Relaxed structures from a DFT study of Sb on Al's site in GaAl7N8 (Cm)

They can include metastable forms and reference structures, such as a clean host or a free molecule. Learned potentials proposed many of the starting structures, and made any amorphous part.

A periodic cell (Al27Ga4N32Sb, charge -4), relaxed in DD-RSH-CAM:
64
Lattice="-5.0094 -6.2314 -5.3961 5.0094 -6.2314 5.3961 -5.0098 -6.2314 5.3975" pbc="T T T"
Al -5.049 -7.831 -2.681
Al -2.443 -3.209 -1.913
N -4.351 -9.377 -1.849
Al -2.48 -9.341 -1.751
N -4.423 -6.284 -1.755
Al -2.493 -6.276 -1.748
N -1.921 -3.136 -0.06
Al -4.938 -12.445 0.039
Ga -4.971 -9.441 0.037
N -1.915 -9.294 0.006
Al -5.061 -6.296 0.049
Ga -0.02 -6.244 0.008
Al -0.028 -3.118 0
Ga -0.031 -0.061 -0.014
N -1.963 -6.296 0.061
Sb -7.272 -10.376 0.453
Al -2.495 -4.694 0.845
N 0.584 -4.625 0.932
N 0.641 -1.613 0.928
N -4.13 -11.039 1.007
Al -2.197 -10.975 0.988
N -0.092 -10.949 0.976
N -4.375 -7.795 0.965
Al -2.504 -7.826 0.961
N 0.593 -7.808 0.959
N -1.874 -14.007 2.417
N -1.886 -4.688 2.6
N -6.903 -14.04 2.729
Al -5 -14.028 2.695
Al -4.878 -10.989 2.744
Al -4.991 -7.815 2.715
N -1.894 -7.827 2.744
Al -0.006 -7.822 2.724
Al -0.017 -4.672 2.711
Al -0.079 -10.961 2.782
N -1.942 -10.98 2.925
N -6.701 -11.042 3.02
N -4.453 -15.587 3.549
Al -2.515 -15.531 3.455
N -4.307 -12.573 3.631
N 0.638 -9.387 3.559
N -4.388 -9.344 3.632
N -4.362 -6.244 3.558
Al -2.457 -6.189 3.649
N 0.595 -6.237 3.575
Al 2.49 -6.229 3.56
Al -2.506 -9.383 3.665
Al -2.403 -12.72 3.778
N -1.843 -14.5 4.784
N 3.034 -6.309 5.282
Al -4.988 -15.611 5.417
Ga -0.008 -9.378 5.4
N -1.786 -6.42 5.371
N -1.946 -9.318 5.454
N -1.891 -12.229 5.584
Al 2.474 -7.808 6.16
Al -2.511 -13.879 6.322
N 0.632 -10.964 6.315
Al -2.484 -7.775 6.336
N 0.609 -7.805 6.304
Al -2.538 -10.79 6.383
N -1.876 -14.004 8.109
N -1.891 -10.88 8.147
Al 0.012 -10.922 8.095
